Relaxed structures: I4/mmm Sr3Ti2O7(001) on Fm-3m CaF2(111)

5 cells of Sr3Ti2O7(001) on 6 of CaF2(111), with [010] along [10-1]; the film is strained by +2.4% and −1.5% in the plane and −0.1% along its normal. The learned potential PET-MAD placed the film on the substrate, for up to three pairs of terminations. DFT then relaxed up to 6 Å on each side of the interface, with the rest of the substrate held and the rest of the film rigid, and the same atoms of each slab alone.

The interface (36 Ca, 72 F, 70 O, 30 Sr and 20 Ti atoms), relaxed in r2SCAN+rVV10:
228
Lattice="3.8374 0 0 0 19.9395 0 0 0 51.2" pbc="T T F"
F 0.004 0.002 6.821
F 1.923 3.325 6.821
F 0.004 6.649 6.821
F 1.923 9.972 6.821
F 0.004 13.295 6.821
F 1.923 16.618 6.821
Ca 1.921 1.106 7.63
Ca 0.002 4.429 7.63
Ca 1.921 7.752 7.63
Ca 0.002 11.076 7.63
Ca 1.921 14.399 7.63
Ca 0.002 17.722 7.63
F 0.004 2.216 8.421
F 1.923 5.539 8.421
F 0.004 8.862 8.421
F 1.923 12.185 8.421
F 0.004 15.509 8.421
F 1.923 18.832 8.421
F 1.919 1.107 9.963
F 0 4.431 9.963
F 1.919 7.754 9.963
F 0 11.077 9.963
F 1.919 14.4 9.963
F 0 17.724 9.963
Ca 3.834 2.215 10.747
Ca 1.915 5.538 10.747
Ca 3.834 8.861 10.747
Ca 1.915 12.185 10.747
Ca 3.834 15.508 10.747
Ca 1.915 18.831 10.747
F 0 -0.002 11.536
F 1.919 3.322 11.536
F 0 6.645 11.536
F 1.919 9.968 11.536
F 0 13.291 11.536
F 1.919 16.615 11.536
F 0 2.216 13.107
F 1.919 5.539 13.107
F 0 8.862 13.107
F 1.919 12.185 13.107
F 0 15.508 13.107
F 1.919 18.832 13.107
Ca 0 0 13.89
Ca 1.919 3.323 13.89
Ca 0 6.646 13.89
Ca 1.919 9.97 13.89
Ca 0 13.293 13.89
Ca 1.919 16.616 13.89
F 1.919 1.108 14.673
F 0 4.431 14.673
F 1.919 7.754 14.673
F 0 11.077 14.673
F 1.919 14.401 14.673
F 0 17.724 14.673
F 0 0 16.24
F 1.919 3.323 16.24
F 0 6.646 16.24
F 1.919 9.97 16.24
F 0 13.293 16.24
F 1.919 16.616 16.24
Ca 1.919 1.108 17.023
Ca 0 4.431 17.023
Ca 1.919 7.754 17.023
Ca 0 11.077 17.023
Ca 1.919 14.401 17.023
Ca 0 17.724 17.023
F 0 2.216 17.806
F 1.919 5.539 17.806
F 0 8.862 17.806
F 1.919 12.185 17.806
F 0 15.508 17.806
F 1.919 18.832 17.806
F 1.934 1.1 19.318
F 0.002 4.471 19.334
F 1.918 7.797 19.414
F 1.915 14.369 19.426
F 0.005 17.678 19.351
F 0 11.09 19.469
Ca 0.019 2.216 20.024
Ca 1.912 5.566 20.102
Ca 1.929 18.765 20.087
Ca 0.011 8.898 20.264
Ca 1.911 12.201 20.303
Ca 0.001 15.511 20.253
F 1.938 3.329 20.784
F 0.022 19.936 20.768
F 3.822 6.627 20.961
F 1.919 16.605 20.971
F 1.939 9.963 21.134
F 3.824 13.34 21.111
F 0.024 2.251 22.267
F 1.896 5.422 22.426
F 1.979 18.85 22.354
F 0.011 8.722 22.664
F 1.912 12.258 22.679
F 3.811 15.705 22.665
Ca 3.804 0.111 22.999
Ca 1.992 3.238 23.056
Ca 3.749 6.447 23.255
Ca 3.7 13.382 23.471
Ca 2.061 16.853 23.511
Ca 2.074 9.828 23.582
F 1.841 1.1 23.75
F 0.128 4.152 24.021
F 1.797 7.465 24.119
F 0.149 11.072 24.131
F 0.221 18.16 24.14
F 1.721 14.663 24.169
O 2.62 9.425 26.178
O 2.887 13.258 26.24
O 2.556 17.17 26.176
O 2.832 1.427 26.259
O 2.744 5.43 26.262
Sr 0.745 3.371 26.445
Sr 0.807 19.239 26.412
Sr 0.891 7.346 26.48
Sr 0.763 11.31 26.5
Sr 0.837 15.241 26.47
Ti 2.728 1.327 28.122
Ti 2.708 17.256 28.127
O 2.722 19.287 28.108
O 0.833 1.356 28.207
O 2.732 3.379 28.194
Ti 2.733 5.323 28.154
O 0.816 5.369 28.212
O 2.727 7.385 28.198
O 0.785 9.348 28.173
Ti 2.72 9.317 28.163
O 2.732 11.336 28.242
O 0.851 13.328 28.214
Ti 2.746 13.279 28.166
O 2.725 15.304 28.206
O 0.763 17.312 28.155
O 2.75 1.342 30.142
O 2.735 5.374 30.149
O 2.708 9.345 30.132
O 2.693 17.312 30.115
Sr 0.807 19.305 30.137
Sr 0.816 3.326 30.151
Sr 0.809 7.313 30.16
Sr 0.815 11.321 30.168
O 2.764 13.324 30.151
Sr 0.811 15.302 30.156
O 0.813 1.356 32.08
Ti 2.732 1.356 32.109
O 2.732 3.35 32.079
O 0.813 5.344 32.08
Ti 2.732 5.344 32.109
O 2.732 7.338 32.079
O 0.813 9.332 32.08
Ti 2.732 9.332 32.109
O 2.732 11.326 32.079
O 0.813 13.32 32.08
Ti 2.732 13.32 32.109
O 2.732 15.314 32.079
O 0.813 17.308 32.08
Ti 2.732 17.308 32.109
O 2.732 19.302 32.079
Sr 0.813 3.35 33.875
Sr 0.813 7.338 33.875
Sr 0.813 11.326 33.875
Sr 0.813 15.314 33.875
Sr 0.813 19.302 33.875
O 2.732 1.356 34.064
O 2.732 5.344 34.064
O 2.732 9.332 34.064
O 2.732 13.32 34.064
O 2.732 17.308 34.064
O 0.813 3.35 36.351
O 0.813 7.338 36.351
O 0.813 11.326 36.351
O 0.813 15.314 36.351
O 0.813 19.302 36.351
Sr 2.732 1.356 36.54
Sr 2.732 5.344 36.54
Sr 2.732 9.332 36.54
Sr 2.732 13.32 36.54
Sr 2.732 17.308 36.54
O 0.813 1.357 38.336
Ti 0.813 3.35 38.305
O 2.732 3.35 38.334
O 0.813 5.344 38.336
Ti 0.813 7.338 38.305
O 2.732 7.338 38.334
O 0.813 9.332 38.336
Ti 0.813 11.326 38.305
O 2.732 11.326 38.334
O 0.813 13.32 38.336
Ti 0.813 15.314 38.305
O 2.732 15.314 38.334
O 0.813 17.308 38.336
Ti 0.813 19.302 38.305
O 2.732 19.302 38.334
Sr 2.734 1.359 40.253
O 0.812 3.347 40.269
Sr 2.734 5.347 40.253
O 0.812 7.335 40.269
Sr 2.734 9.335 40.253
O 0.812 11.323 40.269
Sr 2.734 13.323 40.253
O 0.812 15.31 40.269
Sr 2.734 17.311 40.253
O 0.812 19.298 40.269
O 0.812 1.352 42.239
O 2.731 3.345 42.228
O 0.812 5.34 42.239
O 2.731 7.333 42.228
O 0.812 9.328 42.239
O 2.731 11.321 42.228
O 0.812 13.316 42.239
O 2.731 15.309 42.228
O 0.812 17.304 42.239
O 2.731 19.297 42.228
Ti 0.814 3.357 42.275
Ti 0.814 7.345 42.275
Ti 0.814 11.333 42.275
Ti 0.814 15.321 42.275
Ti 0.814 19.309 42.275
Sr 2.736 1.363 43.971
Sr 2.736 5.351 43.971
Sr 2.736 9.339 43.971
Sr 2.736 13.326 43.971
Sr 2.736 17.314 43.971
O 0.81 3.345 44.177
O 0.81 7.333 44.177
O 0.81 11.321 44.177
O 0.81 15.308 44.177
O 0.81 19.296 44.177

The strained slab of I4/mmm Sr3Ti2O7(001) alone (70 O, 30 Sr and 20 Ti atoms), relaxed in r2SCAN+rVV10:
120
Lattice="3.8374 0 0 0 19.9395 0 0 0 32" pbc="T T F"
O 2.795 1.354 7.027
O 2.794 5.342 7.028
O 2.794 9.329 7.028
O 2.795 13.318 7.027
O 2.794 17.305 7.027
Sr 0.878 3.408 7.233
Sr 0.877 7.396 7.233
Sr 0.878 11.384 7.233
Sr 0.878 15.371 7.233
Sr 0.877 19.36 7.233
Ti 2.797 1.423 8.936
Ti 2.796 5.411 8.936
Ti 2.796 9.399 8.936
Ti 2.796 13.387 8.936
Ti 2.796 17.375 8.936
O 0.877 1.355 8.979
O 2.795 3.351 8.973
O 0.876 5.343 8.979
O 2.795 7.338 8.972
O 0.876 9.331 8.979
O 2.795 11.326 8.972
O 0.876 13.319 8.979
O 2.795 15.314 8.972
O 0.876 17.306 8.979
O 2.795 19.302 8.972
O 2.795 1.365 10.932
Sr 0.877 3.391 10.95
O 2.795 5.353 10.932
Sr 0.877 7.379 10.949
O 2.795 9.341 10.932
Sr 0.877 11.366 10.949
O 2.795 13.329 10.932
Sr 0.877 15.355 10.949
O 2.795 17.317 10.932
Sr 0.877 19.343 10.95
O 0.877 1.38 12.873
Ti 2.796 1.38 12.902
O 2.796 3.374 12.871
O 0.877 5.368 12.873
Ti 2.796 5.367 12.902
O 2.796 7.361 12.871
O 0.877 9.355 12.873
Ti 2.796 9.355 12.902
O 2.796 11.349 12.871
O 0.877 13.343 12.873
Ti 2.796 13.343 12.902
O 2.796 15.337 12.871
O 0.877 17.331 12.873
Ti 2.796 17.331 12.902
O 2.796 19.325 12.871
Sr 0.877 3.374 14.667
Sr 0.877 7.361 14.667
Sr 0.877 11.349 14.667
Sr 0.877 15.337 14.667
Sr 0.877 19.325 14.667
O 2.796 1.379 14.856
O 2.796 5.367 14.856
O 2.796 9.355 14.856
O 2.796 13.343 14.856
O 2.796 17.331 14.856
O 0.877 3.374 17.143
O 0.877 7.362 17.143
O 0.877 11.35 17.143
O 0.877 15.337 17.143
O 0.877 19.325 17.143
Sr 2.796 1.38 17.332
Sr 2.796 5.368 17.332
Sr 2.796 9.356 17.332
Sr 2.796 13.343 17.332
Sr 2.796 17.331 17.332
O 0.877 1.38 19.129
Ti 0.877 3.374 19.098
O 2.796 3.374 19.127
O 0.877 5.368 19.129
Ti 0.877 7.362 19.098
O 2.796 7.362 19.127
O 0.877 9.356 19.129
Ti 0.877 11.35 19.098
O 2.796 11.35 19.127
O 0.877 13.343 19.129
Ti 0.877 15.337 19.098
O 2.796 15.337 19.127
O 0.877 17.331 19.129
Ti 0.877 19.325 19.098
O 2.796 19.325 19.127
Sr 2.798 1.383 21.046
Sr 2.798 5.371 21.046
Sr 2.798 9.358 21.046
Sr 2.798 13.346 21.046
Sr 2.798 17.334 21.046
O 0.876 3.37 21.062
O 0.876 7.358 21.062
O 0.876 11.346 21.062
O 0.876 15.334 21.062
O 0.876 19.322 21.062
O 0.876 1.375 23.032
O 2.795 3.369 23.021
O 0.876 5.363 23.032
O 2.795 7.356 23.021
O 0.876 9.351 23.032
O 2.795 11.344 23.021
O 0.876 13.339 23.032
O 2.795 15.332 23.021
O 0.876 17.327 23.032
O 2.795 19.32 23.021
Ti 0.878 3.381 23.067
Ti 0.878 7.369 23.067
Ti 0.878 11.356 23.067
Ti 0.878 15.344 23.067
Ti 0.878 19.332 23.067
Sr 2.8 1.386 24.764
Sr 2.8 5.374 24.764
Sr 2.8 9.362 24.764
Sr 2.8 13.35 24.764
Sr 2.8 17.338 24.764
O 0.874 3.368 24.969
O 0.874 7.356 24.969
O 0.874 11.344 24.969
O 0.874 15.332 24.969
O 0.874 19.32 24.969
